Relaxed structures: amorphous SiO2/HfO2 with an oxide layer of 75% Ag and 25% Li

Each slab has the added oxide between SiO2 below and HfO2 above. Learned potentials melted, quenched and relaxed it. DFT then relaxed only its middle, for up to 12 steps.

A slab (Ag6Hf24Li2O100Si24), relaxed in r2SCAN:
156
Lattice="10.5 0 0 0 10.5 0 0 0 28" pbc="T T F"
O 5.556 5.339 5.188
O 2.915 6.08 5.215
O 3.831 10.454 5.227
O 4.749 7.971 5.309
O 6.627 9.704 5.331
O 1.243 9.675 5.462
O 7.293 3.114 5.74
Si 4.431 6.442 5.693
O 9.223 9.119 5.73
O 1.045 4.351 5.849
O 0.517 7.113 5.847
Si 5.069 9.499 5.767
Si 2.395 0.167 6.026
O 1.891 1.73 6.08
Si 1.555 5.878 6.104
O 9.864 2.401 6.152
Si 6.113 4.17 6.186
Si 0.204 8.68 6.239
Si 7.862 9.688 6.408
Si 0.844 2.901 6.585
Si 8.362 2.306 6.718
O 4.822 3.277 6.659
O 8.015 0.734 6.897
O 4.457 6.346 7.307
O 5.171 9.845 7.366
O 6.718 4.893 7.525
O 2.683 10.059 7.512
O 7.599 8.615 7.623
O 1.917 5.953 7.685
O 0.293 8.938 7.846
Si 4.509 2.993 8.238
O 8.348 3.036 8.188
O 0.941 3.118 8.198
Si 4.021 10.445 8.348
O 3.85 1.557 8.437
Si 3.371 5.82 8.37
Si 7.117 3.914 8.769
O 3.652 4.265 8.788
O 5.859 2.991 9.122
Si 7.59 8.517 9.314
Si 0.182 9.147 9.41
O 3.442 6.874 9.574
O 0.147 0.224 9.723
O 8.065 1.016 9.674
O 3.872 9.565 9.701
Si 0.976 3.341 9.806
Ag 10.031 6.287 9.844
O 6.893 7.115 9.793
O 9.216 8.424 9.78
O 7.755 4.739 10.007
O 1.417 8.463 10.175
Si 9.518 1.219 10.305
O 1.044 4.869 10.274
O 6.883 9.572 10.343
O 10.074 2.711 10.384
Si 3.055 8.245 10.352
O 2.127 2.483 10.551
Si 6.898 5.873 10.844
Si 7.376 0.47 11.167
O 5.603 5.028 11.292
O 6.419 1.825 11.419
O 8.991 0.717 11.792
O 3.491 8.066 11.856
Si 2.379 2.108 12.124
O 7.676 6.275 12.219
Ag 4.705 10.21 12.165
O 2.695 0.557 12.322
Hf 5.574 3.306 12.339
Ag 0.154 4.825 12.269
O 3.705 3.017 12.542
O 6.892 10.313 12.753
Li 9.771 1.749 13.148
O 1.076 2.474 13.082
Ag 2.779 8.857 13.616
Si 7.791 5.609 13.705
O 9.156 4.779 13.818
O 6.514 4.529 13.942
Si 7.03 0.626 14.143
O 6.076 2.001 14.151
Ag 1.578 0.919 14.513
O 8.549 1.123 14.56
O 7.724 6.807 14.819
O 2.34 6.509 15.311
Ag 9.782 3.514 15.424
O 6.781 10.256 15.508
O 3.926 4.106 15.588
O 2.515 9.773 15.556
Hf 5.873 3.45 15.662
Si 2.965 5.272 16.141
Hf 8.347 0.532 16.571
Hf 8.378 7.207 16.59
Hf 2.835 8.008 16.635
O 10 1.736 16.691
O 4.719 1.944 16.827
O 6.5 4.937 16.845
O 9.613 5.745 16.812
O 9.319 9.045 16.854
O 7.223 2.345 16.957
O 4.533 9.11 16.976
Hf 3.349 0.407 17.088
O 3.987 6.198 17.08
O 1.884 4.638 17.227
Li 3.345 3.278 17.61
O 2.219 1.861 17.885
O 1.424 7.297 17.866
O 6.901 7.393 17.935
O 2.031 9.643 17.991
O 7.097 0.13 18.285
Hf 0.364 5.596 18.299
Hf 5.509 5.717 18.347
Hf 5.937 1.881 18.442
Hf 0.371 2.048 18.409
Hf 0.23 8.957 18.463
Hf 5.805 9.027 18.487
O 4.568 0.346 18.914
O 4.851 3.796 18.879
O 10.049 3.807 18.939
O 9.946 0.315 18.951
O 9.699 7.269 18.993
O 4.605 7.441 19.075
O 0.56 2.068 20.596
O 5.81 2.068 20.595
O 0.561 5.569 20.599
O 5.811 5.57 20.596
O 0.564 9.063 20.601
O 5.812 9.066 20.597
O 3.283 2.076 20.79
O 8.533 2.067 20.789
O 3.282 5.579 20.792
O 8.534 5.572 20.793
O 3.283 9.074 20.792
O 8.535 9.068 20.792
Hf 4.398 0.324 21.078
Hf 9.649 0.319 21.079
Hf 4.398 3.827 21.078
Hf 9.648 3.82 21.079
Hf 4.401 7.325 21.081
Hf 9.652 7.32 21.084
Hf 1.813 2.075 22.18
Hf 7.061 2.068 22.179
Hf 1.813 5.575 22.184
Hf 7.063 5.569 22.181
Hf 1.816 9.073 22.185
Hf 7.064 9.068 22.181
O 0.517 0.325 22.554
O 2.959 0.326 22.603
O 5.766 0.323 22.553
O 8.208 0.318 22.603
O 0.517 3.825 22.554
O 2.959 3.826 22.605
O 5.767 3.823 22.553
O 8.208 3.817 22.602
O 0.522 7.319 22.56
O 2.965 7.327 22.611
O 5.771 7.32 22.555
O 8.213 7.32 22.609

A slab (Ag6Hf24Li2O100Si24), relaxed in r2SCAN:
156
Lattice="10.5 0 0 0 10.5 0 0 0 28" pbc="T T F"
O 7.792 6.409 5.369
O 9.318 0.576 5.483
O 6.5 4.325 5.522
O 5.131 6.697 5.477
O 0.735 9.336 5.507
O 4.4 3.028 5.559
O 9.634 3.344 5.653
O 1.735 3.892 5.744
O 7.236 1.981 5.808
O 2.828 7.731 5.766
Si 6.416 5.857 5.944
O 10.344 5.91 5.86
Si 8.843 1.992 6.143
Si 5.953 2.95 6.124
O 9.013 8.357 6.123
Si 9.833 9.723 6.219
Si 0.259 4.372 6.264
Si 9.035 6.769 6.325
Si 2.049 9.017 6.364
Si 3.193 3.701 6.473
O 2.794 10.474 6.472
Si 3.943 6.858 6.58
O 3.531 5.275 6.954
O 3.059 2.506 7.595
O 6.294 5.914 7.573
O 9.304 1.963 7.712
O 5.747 2.725 7.713
Si 2.815 0.906 7.824
O 4.352 7.884 7.816
O 1.593 8.544 7.847
O 9.842 10.011 7.819
O 0.318 4.396 7.891
O 8.743 6.346 7.897
Si 10.226 0.905 8.546
O 1.346 0.961 8.515
O 3.918 0.04 8.71
Si 7.461 5.685 8.675
O 7.516 4.09 8.992
Si 4.39 8.982 9.026
Si 6.101 3.283 9.171
O 1.756 6.178 9.188
Si 1.788 7.804 9.282
Si 0.576 5.035 9.365
O 5.895 8.929 9.64
O 4.874 4.176 9.834
O 6.914 6.454 9.978
O 3.18 8.357 9.975
O 9.934 1.341 10.079
O 9.897 5.9 10.149
O 0.889 3.726 10.246
O 0.612 8.264 10.291
O 6.076 2.297 10.514
O 8.521 8.269 10.545
Si 6.894 7.966 10.582
Si 9.856 7.387 10.884
Si 0.323 2.382 11.018
Si 5.066 3.432 11.307
O 1.625 1.53 11.456
Ag 6.007 0.299 11.927
O 3.793 2.874 12.086
O 6.355 8.152 12.054
O 9.924 2.88 12.235
O 5.972 4.375 12.216
Ag 2.478 8.92 12.258
O 3.719 0.281 12.505
Si 2.834 1.593 12.536
O 10.108 7.167 12.455
Ag 8.924 4.634 12.91
Ag 8.412 1.74 13.09
Ag 7.883 8.597 13.549
Ag 4.995 8.635 13.642
Si 6.073 4.991 13.73
O 7.428 5.846 13.883
O 6.806 0.827 14.019
O 2.099 1.866 13.958
O 4.696 5.827 14.016
O 1.614 5.674 14.293
Hf 0.461 7.321 14.289
O 1.966 8.587 14.431
O 6.077 3.733 14.747
O 9.64 8.928 14.744
Hf 3.26 5.299 15.258
Si 6.73 0.865 15.591
Si 2.235 2.116 15.555
Li 8.066 5.949 15.589
O 3.318 3.323 15.719
O 4.692 8.616 15.742
O 10.176 6.769 16.125
O 7.312 9.947 16.212
O 2.681 0.716 16.298
O 5.28 1.305 16.27
O 0.893 2.661 16.327
Hf 2.717 9.109 16.26
O 7.635 1.985 16.431
O 2.782 6.841 16.561
Hf 5.957 3.475 16.682
Hf 9.295 8.752 16.665
O 7.646 7.499 16.946
O 4.713 5.059 16.953
O 7.413 4.72 17.119
O 0.888 8.809 17.165
Hf 5.885 8.814 17.309
Hf 0.808 6.659 17.948
O 3.904 9.605 17.908
O 9.269 10.235 18.05
Hf 4.236 1.038 18.168
Hf 0.738 3.34 18.163
O 2.063 4.963 18.209
O 9.942 5.046 18.203
Hf 7.916 1.078 18.274
Hf 8.142 6.044 18.331
Hf 3.833 6.155 18.331
O 6.176 10.425 18.497
O 5.812 2.496 18.62
O 5.696 7.269 18.648
O 2.486 2.231 18.719
O 9.548 7.559 18.705
O 9.469 2.398 18.773
O 2.447 7.539 18.857
Li 0.507 10.095 18.857
O 0.699 1.044 20.387
O 4.197 1.045 20.387
O 7.697 1.045 20.388
O 0.699 6.295 20.379
O 4.2 6.296 20.379
O 7.701 6.296 20.38
O 0.7 3.571 20.577
O 4.196 3.57 20.574
O 7.698 3.572 20.576
O 0.699 8.822 20.576
O 4.204 8.823 20.576
O 7.702 8.825 20.573
Hf 2.447 2.453 20.869
Hf 5.947 2.456 20.866
Hf 9.447 2.456 20.868
Hf 2.451 7.707 20.859
Hf 5.952 7.707 20.86
Hf 9.45 7.707 20.862
Hf 0.7 5.043 21.964
Hf 4.198 5.043 21.962
Hf 7.699 5.044 21.964
Hf 0.7 10.29 21.97
Hf 4.202 10.291 21.969
Hf 7.701 10.291 21.97
O 2.447 1.084 22.345
O 5.944 1.088 22.343
O 9.451 1.086 22.343
O 2.448 6.336 22.332
O 5.949 6.339 22.334
O 9.452 6.337 22.336
O 2.45 3.894 22.394
O 5.947 3.898 22.388
O 9.448 3.896 22.391
O 2.452 9.142 22.389
O 5.954 9.144 22.392
O 9.447 9.143 22.394

A slab (Ag6Hf24Li2O100Si24), relaxed in r2SCAN:
156
Lattice="10.5 0 0 0 10.5 0 0 0 28" pbc="T T F"
O 3.676 7.601 5.185
O 3.082 10.198 5.319
O 5.307 5.463 5.4
O 2.122 2.226 5.482
O 2.661 4.949 5.476
O 0.123 4.007 5.677
O 5.762 9.239 5.692
Si 3.829 6.07 5.782
O 0.396 0.261 5.91
O 7.866 4.524 5.934
O 7.292 7.121 5.925
Si 4.127 9.036 5.864
O 8.884 2.026 6.035
Si 1.704 3.715 6.038
O 8.358 9.813 5.989
Si 1.979 0.696 6.058
Si 6.698 5.622 6.281
Si 9.169 3.607 6.359
Si 7.172 8.71 6.358
Si 9.377 0.523 6.487
O 3.804 6.419 7.365
O 4.008 9.13 7.481
O 1.901 3.538 7.641
O 2.336 0.606 7.652
O 6.119 5.39 7.833
O 9.402 3.874 7.944
O 7.287 8.563 7.992
O 9.405 0.626 8.114
O 8.967 6.445 8.228
Si 3.455 10.267 8.476
Si 4.685 5.792 8.556
Si 9.754 5.168 8.849
O 0.86 5.498 8.901
Si 8.414 7.812 8.902
O 4.608 0.813 8.999
Si 2.034 4.301 9.043
O 3.647 4.643 9.135
O 9.663 8.79 9.19
Si 9.594 10.38 9.493
Li 6.265 0.159 9.597
Ag 5.122 2.847 9.63
O 2.863 9.396 9.715
O 4.912 6.699 9.846
O 0.431 0.424 10.168
O 1.803 3.334 10.32
O 7.723 7.397 10.275
O 8.278 0.238 10.369
O 9.064 5.102 10.374
Si 7.87 5.992 11.105
O 6.421 5.323 11.189
Si 3.019 9.009 11.275
O 6.25 0.799 11.359
Si 4.949 6.377 11.503
O 3.435 7.481 11.605
O 3.853 2.189 11.674
Si 0.655 0.199 11.757
Si 2.309 2.76 11.769
Si 7.882 0.306 12.001
O 1.552 9.361 11.961
O 4.046 10.069 11.979
Si 4.853 0.949 12.165
O 1.403 1.528 12.285
O 9.692 0.015 12.412
O 4.287 5.14 12.377
O 5.717 7.42 12.517
O 8.219 6.647 12.616
O 7.496 9.309 12.555
O 2.13 3.938 12.86
O 7.846 1.498 13.136
Si 7.14 7.853 13.129
O 5.291 1.279 13.684
Si 3.377 4.662 13.652
Ag 3.33 8.152 13.857
Ag 9.86 9.251 14.107
Si 6.787 1.431 14.392
O 3.185 5.947 14.606
O 7.076 7.783 14.742
O 3.777 3.557 14.804
Ag 8.811 5.927 14.83
Ag 1.142 6.698 14.898
Ag 3.273 1.295 15.078
O 7.09 0.073 15.178
O 6.791 2.769 15.299
Li 5.074 6.45 15.326
O 3.479 9.657 15.27
O 9.935 7.869 15.631
Hf 6.919 9.031 16.437
O 5.118 7.726 16.684
Hf 3.539 3.977 16.828
O 5.438 5.055 16.763
O 9.009 2.469 16.916
O 8.818 4.992 16.907
O 1.658 5.078 16.921
O 1.565 10.351 16.947
Hf 7.15 3.642 17.049
O 1.909 7.829 17.01
Hf 3.558 9.102 17.105
O 8.772 9.894 17.1
O 5.401 10.176 17.111
O 1.946 2.619 17.247
Hf 0.117 8.944 17.19
O 4.669 2.53 17.521
Hf 0.109 3.646 17.462
O 7.287 7.504 17.979
Hf 5.348 6.439 18.328
Hf 8.781 0.992 18.429
Hf 1.659 1.042 18.504
Hf 5.445 1.007 18.544
O 7.088 2.266 18.476
Hf 8.746 6.271 18.529
Hf 1.897 6.428 18.457
O 10.411 7.446 18.526
O 3.585 5.016 18.746
O 3.659 7.546 18.75
O 3.504 0.031 18.86
O 0.013 2.236 18.874
O 7.04 5.041 18.924
O 0.026 4.959 18.983
O 0.047 10.228 18.97
O 7.106 10.328 19.036
O 1.803 0.94 20.605
O 5.303 0.943 20.6
O 8.794 0.942 20.602
O 1.805 6.191 20.61
O 5.307 6.194 20.611
O 8.796 6.193 20.613
O 1.808 3.663 20.798
O 5.304 3.666 20.804
O 8.803 3.666 20.801
O 1.806 8.913 20.801
O 5.309 8.912 20.804
O 8.805 8.912 20.801
Hf 0.056 4.779 21.09
Hf 3.556 4.779 21.092
Hf 7.054 4.782 21.095
Hf 0.055 10.027 21.087
Hf 3.558 10.026 21.085
Hf 7.056 10.028 21.085
Hf 1.805 2.19 22.188
Hf 5.304 2.188 22.188
Hf 8.802 2.192 22.187
Hf 1.807 7.442 22.193
Hf 5.308 7.441 22.198
Hf 8.805 7.443 22.197
O 0.048 0.895 22.558
O 3.558 0.892 22.558
O 7.051 0.895 22.559
O 0.056 3.335 22.61
O 3.553 3.335 22.617
O 7.054 3.337 22.617
O 0.057 6.145 22.565
O 3.556 6.145 22.567
O 7.053 6.146 22.575
O 0.056 8.588 22.616
O 3.557 8.587 22.615
O 7.058 8.59 22.62

A slab (Ag6Hf24Li2O100Si24), relaxed in r2SCAN:
156
Lattice="10.5 0 0 0 10.5 0 0 0 28" pbc="T T F"
O 2.317 4.683 5.026
O 4.77 3.497 5.219
O 10.159 4.002 5.188
O 4.715 6.122 5.296
O 7.372 3.883 5.578
Si 3.841 4.795 5.618
O 1.594 2.268 5.8
Si 1.159 3.825 5.814
O 6.919 7.622 5.83
O 6.469 1.469 6.051
Si 6.066 3.047 6.102
Si 8.874 3.632 6.14
O 2.811 0.039 6.172
O 8.157 9.908 6.173
Si 5.41 7.195 6.306
O 8.982 2.022 6.433
O 4.389 8.449 6.374
O 9.612 7.793 6.587
Si 7.846 0.887 6.729
Si 8.081 8.376 6.714
Si 2.26 1.358 6.948
Si 3.17 9.232 7.065
O 3.602 4.779 7.217
O 1.856 8.238 7.232
O 1.033 4.197 7.401
O 8.996 4.578 7.462
O 5.712 3.369 7.674
Si 0.318 7.854 7.707
O 3.384 2.216 7.761
O 5.585 6.609 7.821
O 1.217 0.791 8.051
Si 4.162 3.597 8.16
O 7.768 0.681 8.314
Si 10.361 4.846 8.315
O 7.567 8.204 8.273
O 3.718 9.927 8.442
O 0.245 6.421 8.481
O 10.392 9.069 8.684
Si 6.704 7.003 8.954
Si 0.573 10.429 9.272
O 7.689 5.837 9.453
O 4.012 3.948 9.704
O 9.934 4.465 9.84
Si 8.117 0.582 9.877
Si 3.477 10.4 9.986
O 9.764 0.526 10.055
O 3.889 1.423 10.285
O 5.998 7.597 10.274
O 1.856 10.165 10.272
O 7.643 1.974 10.488
Si 8.738 5.335 10.618
O 7.28 9.88 10.629
O 4.496 9.571 10.922
Si 4.034 2.893 10.959
Si 5.983 8.97 11.128
O 9.267 6.521 11.545
O 5.538 3.089 11.598
O 7.873 4.326 11.56
Si 7.153 2.887 11.708
Li 9.192 8.348 11.682
O 2.904 3.175 12.013
O 6.157 8.632 12.681
Ag 5.624 5.124 12.861
O 9.635 9.616 12.931
Ag 9.942 1.555 13.091
O 7.548 2.245 13.103
Li 2.34 1.987 13.322
Ag 1.25 9.943 13.269
Ag 2.953 4.573 13.571
Ag 9.784 5.945 13.587
O 3.079 0.366 13.76
O 0.959 2.866 14.169
Si 6.418 8.056 14.188
O 5.917 6.569 14.448
O 8.018 8.202 14.454
Si 9.031 9.504 14.454
O 8.249 0.347 14.887
O 6.185 3.926 14.931
O 3.067 8.274 15.009
Hf 7.289 2.197 15.115
O 3.557 5.561 15.304
O 5.664 9.02 15.285
Si 0.215 3.485 15.435
O 0.021 5.12 15.447
O 10.27 9.122 15.434
Hf 3.768 10.157 15.363
O 5.259 1.22 15.626
O 9.209 2.856 15.595
Si 3.19 6.997 15.961
Hf 5.412 5.15 16.255
Ag 10.496 1.04 16.652
O 2.12 10.289 16.736
O 1.787 6.889 16.785
O 1.159 3.43 16.867
O 4.428 7.119 17.02
O 6.917 2.838 17.107
O 6.905 6.601 17.07
Hf 0.66 8.649 17.193
Hf 5.966 8.492 17.303
O 6.987 10.332 17.312
O 4.247 3.98 17.467
Hf 0.502 5.409 17.489
Hf 5.567 1.352 17.61
O 4.497 9.862 17.696
O 9.894 7.095 17.795
O 9.801 9.627 18.131
O 9.28 4.765 18.322
O 9.267 1.72 18.581
Hf 2.688 3.255 18.573
Hf 8.05 3.245 18.738
Hf 8.102 6.522 18.691
Hf 2.756 10.444 18.735
Hf 8.287 0.013 18.818
O 4.006 1.655 18.762
O 1.671 8.787 19.027
O 1.578 1.551 19.133
O 1.61 4.894 19.088
O 7.079 8.406 19.07
O 6.896 4.984 19.228
O 6.776 1.542 19.284
O 2.814 3.281 20.835
O 8.065 3.278 20.838
O 2.81 6.788 20.833
O 8.062 6.777 20.837
O 2.816 10.28 20.831
O 8.068 10.273 20.839
O 0.289 3.281 21.027
O 5.542 3.28 21.032
O 0.286 6.782 21.026
O 5.537 6.78 21.029
O 0.291 10.28 21.026
O 5.542 10.279 21.032
Hf 1.407 1.531 21.316
Hf 6.657 1.529 21.324
Hf 1.403 5.033 21.317
Hf 6.654 5.031 21.323
Hf 1.406 8.531 21.315
Hf 6.655 8.529 21.322
Hf 4.07 3.279 22.419
Hf 9.322 3.278 22.42
Hf 4.066 6.781 22.417
Hf 9.319 6.779 22.419
Hf 4.069 10.278 22.416
Hf 9.324 10.277 22.418
O 2.778 1.532 22.788
O 5.218 1.529 22.845
O 8.03 1.531 22.794
O 10.47 1.528 22.84
O 2.774 5.035 22.788
O 5.215 5.03 22.845
O 8.028 5.031 22.793
O 10.468 5.03 22.842
O 2.777 8.536 22.789
O 5.217 8.527 22.844
O 8.028 8.528 22.795
O 10.47 8.53 22.842

A slab (Ag6Hf24Li2O100Si24), relaxed in r2SCAN:
156
Lattice="10.5 0 0 0 10.5 0 0 0 28" pbc="T T F"
O 1.498 8.148 5.041
O 9.318 9.075 5.143
O 4.139 8.991 5.17
O 6.758 9.815 5.41
O 3.448 6.298 5.461
Si 2.994 7.885 5.644
Si 0.307 8.926 5.832
O 0.81 10.486 5.935
Si 5.265 9.789 6.096
Si 8.231 9.89 6.069
O 5.073 0.924 6.271
O 8.931 0.849 6.46
O 4.364 3.748 6.501
O 0.397 2.699 6.713
Si 3.603 5.219 6.721
Si 0.012 1.104 6.823
Si 4.455 2.186 7.108
O 2.082 4.79 7.152
O 2.952 1.601 7.306
O 2.825 8.132 7.251
O 10.45 8.149 7.25
O 5.263 8.869 7.474
O 8.076 9.159 7.502
Si 1.056 3.74 7.822
O 4.382 6.175 7.829
O 8.307 6.559 7.921
Si 4.171 7.804 8.11
Si 9.045 8.014 8.08
O 0.596 0.721 8.322
O 5.297 2.321 8.507
Si 2.056 1.378 8.64
O 6.665 4.502 8.622
O 10.365 4.466 8.628
O 1.866 2.942 8.982
Si 7.256 5.982 9.063
O 6.088 7.064 9.483
Si 5.857 3.402 9.569
O 9.389 8.28 9.625
O 3.866 8.12 9.659
O 2.745 0.488 9.769
Si 0.599 4.696 10.124
O 2.142 5.256 10.077
Li 0.595 7.841 10.273
O 4.528 3.934 10.375
O 7.831 5.822 10.563
Si 4.987 7.457 10.637
O 6.894 2.731 10.65
Ag 9.186 10.044 10.832
O 0.383 3.325 10.884
O 10.346 5.854 10.968
Si 3.412 4.902 11.062
O 1.514 9.054 11.296
Si 2.344 10.421 11.262
O 4.26 6.234 11.411
Si 8.904 5.59 11.704
O 9.204 1.655 11.764
O 5.522 8.457 11.753
O 1.379 1.108 11.865
Si 0.26 2.224 12.031
Si 7.835 2.667 11.987
O 3.746 10.402 12.084
O 8.651 4.076 12.189
O 2.699 4.371 12.422
Si 4.836 9.445 12.882
O 8.92 6.473 13.041
Ag 0.247 8.824 13.144
O 7.251 2.361 13.414
O 0.532 3.111 13.382
O 6.018 10.254 13.574
Si 1.659 4.279 13.698
Ag 8.139 10.382 13.803
O 0.834 5.741 13.866
Ag 2.438 7.262 13.941
O 3.977 8.657 14.023
O 10.276 0.24 14.1
Li 8.934 3.225 14.256
Si 9.753 6.153 14.448
Ag 5.586 1.574 14.847
Ag 2.997 10.416 14.898
O 2.505 4.026 14.998
O 9.716 7.612 15.142
O 9.268 4.854 15.233
Si 0.261 0.931 15.459
O 1.777 1.5 15.671
O 9.788 2.188 15.704
O 0.18 10.269 16.704
O 4.359 2.012 16.772
Hf 2.558 3.316 16.881
O 7.568 7.359 16.931
O 7.513 2.137 16.984
O 4.244 4.506 17.031
O 4.216 7.282 16.988
Hf 9.347 8.426 17.045
O 7.658 9.824 16.98
Hf 9.217 3.547 17.06
O 0.707 4.314 17.139
O 7.456 4.629 17.09
O 0.876 7.493 17.068
O 4.209 9.788 17.06
Hf 5.936 8.516 17.405
Hf 5.9 3.27 17.473
Hf 2.599 8.38 17.475
Hf 7.707 0.708 18.444
O 2.289 1.795 18.358
Hf 4.128 0.734 18.452
O 9.552 1.909 18.466
Hf 0.724 5.863 18.502
Hf 4.194 5.859 18.538
Hf 7.662 6.005 18.53
Hf 0.576 0.665 18.588
O 9.452 7.065 18.554
O 5.916 7.109 18.846
O 5.859 1.807 18.865
O 2.48 4.541 18.916
O 9.373 4.609 18.933
O 2.507 7.043 18.913
O 2.335 9.795 18.92
O 9.45 9.8 18.942
O 5.878 4.566 19.046
O 5.952 9.812 18.962
O 4.153 0.448 20.628
O 7.673 0.45 20.633
O 0.668 0.455 20.634
O 0.669 5.704 20.628
O 4.169 5.7 20.632
O 7.651 5.703 20.633
O 0.663 3.181 20.831
O 4.162 3.171 20.815
O 7.657 3.177 20.821
O 0.668 8.427 20.821
O 4.166 8.424 20.823
O 7.669 8.427 20.831
Hf 2.416 4.294 21.112
Hf 5.908 4.297 21.116
Hf 9.41 4.292 21.114
Hf 2.417 9.545 21.114
Hf 5.916 9.538 21.112
Hf 9.419 9.546 21.12
Hf 0.664 1.709 22.217
Hf 4.16 1.708 22.209
Hf 7.66 1.711 22.212
Hf 0.668 6.961 22.211
Hf 4.165 6.957 22.216
Hf 7.664 6.956 22.217
O 2.412 0.417 22.589
O 5.91 0.416 22.576
O 9.418 0.418 22.591
O 2.417 2.859 22.64
O 5.907 2.857 22.64
O 9.406 2.858 22.639
O 2.417 5.667 22.583
O 5.91 5.665 22.594
O 9.413 5.667 22.58
O 2.415 8.109 22.641
O 5.914 8.107 22.643
O 9.42 8.107 22.643

A slab (Ag6Hf24Li2O100Si24), relaxed in r2SCAN:
156
Lattice="10.5 0 0 0 10.5 0 0 0 29" pbc="T T F"
O 9.98 6.447 5.487
O 8.835 9.25 5.508
O 1.002 4.284 5.833
O 8.344 1.584 5.914
Si 9.176 7.733 6.125
O 8.813 4.104 6.228
O 4.013 0.08 6.288
O 3.7 4.014 6.25
Si 10.143 5.045 6.327
O 7.734 7.048 6.317
O 5.351 8.254 6.281
Si 8.335 0.041 6.436
O 2.123 1.965 6.354
O 6.27 3.27 6.499
Si 7.845 2.907 6.75
Si 2.203 3.553 6.659
O 1.362 9.98 6.712
O 6.756 10.362 6.776
Si 2.582 0.539 6.941
O 5.545 5.747 6.869
Si 5.262 9.753 6.905
Si 6.294 7.138 6.998
Si 5.084 4.227 7.067
O 10.095 8.07 7.422
O 9.394 0.018 7.691
Si 0.196 9.522 7.777
O 10.331 5.324 7.929
O 1.98 3.914 8.247
O 7.871 2.614 8.364
O 2.798 0.661 8.54
O 6.611 7.559 8.546
O 4.989 9.603 8.492
O 4.756 4.007 8.636
Si 0.583 4.335 8.976
O 10.26 2.956 9.149
O 3.311 6.077 9.233
O 0.914 9.46 9.226
Si 3.437 4.488 9.421
Si 5.806 8.592 9.534
Si 8.685 3.039 9.694
Si 2.288 10.127 9.734
O 3.1 8.738 9.915
O 8.466 4.514 10.223
O 1.121 5.054 10.287
Si 3.446 7.261 10.391
O 5.069 7.432 10.508
O 6.618 9.482 10.579
O 8.379 1.837 10.712
O 3.461 3.739 10.802
Ag 6.843 5.751 10.871
O 2.204 0.403 11.116
O 2.582 6.752 11.626
O 4.714 0.338 11.784
Si 1.29 5.731 11.829
Si 6.11 10.05 12.051
Si 7.861 1.983 12.248
O 6.619 3.083 12.25
O 10.475 6.395 12.349
Si 3.22 0.518 12.429
Si 3.213 3.622 12.455
O 7.237 0.533 12.638
O 1.89 4.497 12.716
Ag 9.283 4.594 12.721
O 3.051 2.09 12.847
O 5.871 8.816 13.024
O 9.039 2.465 13.193
O 4.484 4.278 13.209
Ag 0.27 0.976 13.632
Si 5.983 3.71 13.619
O 2.853 10.02 13.579
O 6.855 5.031 14
Si 5.652 8.523 14.636
O 5.938 2.594 14.746
Ag 9.96 6.532 14.722
O 6.896 7.501 14.936
O 4.228 7.816 14.867
Li 3.896 5.819 15.19
O 1.486 7.167 15.237
Hf 2.408 8.85 15.338
O 0.66 2.412 15.374
Si 6.906 5.948 15.403
Ag 9.496 3.792 15.483
O 5.738 9.906 15.464
O 0.836 10.078 15.497
O 8.438 0.844 15.614
Hf 6.584 1.147 15.952
O 2.5 4.852 16.084
O 8.34 5.601 16.117
O 5.571 5.585 16.218
Hf 10.101 0.601 16.642
Hf 1.732 3.178 16.837
Hf 1.72 6.388 17.209
O 2.57 8.413 17.27
O 3.101 1.913 17.464
O 6.744 1.958 17.664
O 10.443 7.277 17.743
O 0.083 2.157 17.802
O 7.073 7.234 17.925
O 9.714 9.928 18.127
O 0.911 4.627 18.164
Hf 5.42 6.186 18.241
O 3.428 6.336 18.271
Hf 8.773 6.325 18.264
O 4.414 10.015 18.814
O 8.692 4.473 18.967
O 5.895 4.582 19.07
Hf 3.328 1.097 19.259
Hf 3.345 8.445 19.309
Hf 6.875 2.919 19.395
Hf 10.321 3.245 19.446
Hf 0.135 8.753 19.436
O 1.87 9.984 19.507
Ag 3.094 4.558 19.689
Li 6.871 8.443 19.654
O 5.103 2.022 19.93
O 8.702 2.104 19.937
O 1.672 2.296 19.934
O 1.602 7.382 19.876
O 5.126 7.457 19.857
O 8.9 7.519 19.879
O 10.418 3.422 21.548
O 3.416 3.421 21.551
O 6.921 3.425 21.553
O 3.432 8.675 21.559
O 6.927 8.676 21.564
O 10.422 8.671 21.56
O 3.422 0.899 21.749
O 10.423 0.897 21.742
O 3.422 6.151 21.746
O 10.423 6.151 21.747
O 6.923 0.902 21.755
O 6.922 6.152 21.753
Hf 1.672 2.016 22.033
Hf 5.172 2.017 22.04
Hf 8.674 2.017 22.036
Hf 1.673 7.267 22.041
Hf 5.174 7.268 22.045
Hf 8.674 7.27 22.046
Hf 3.419 4.681 23.133
Hf 6.921 4.682 23.137
Hf 10.42 4.68 23.131
Hf 3.424 9.933 23.14
Hf 6.924 9.934 23.145
Hf 10.425 9.935 23.138
O 1.669 3.391 23.501
O 5.17 3.391 23.507
O 8.671 3.393 23.505
O 1.676 8.642 23.51
O 5.175 8.644 23.515
O 8.674 8.643 23.518
O 1.671 0.584 23.564
O 5.171 0.584 23.569
O 8.678 0.585 23.566
O 1.671 5.831 23.562
O 5.168 5.831 23.568
O 8.673 5.832 23.566
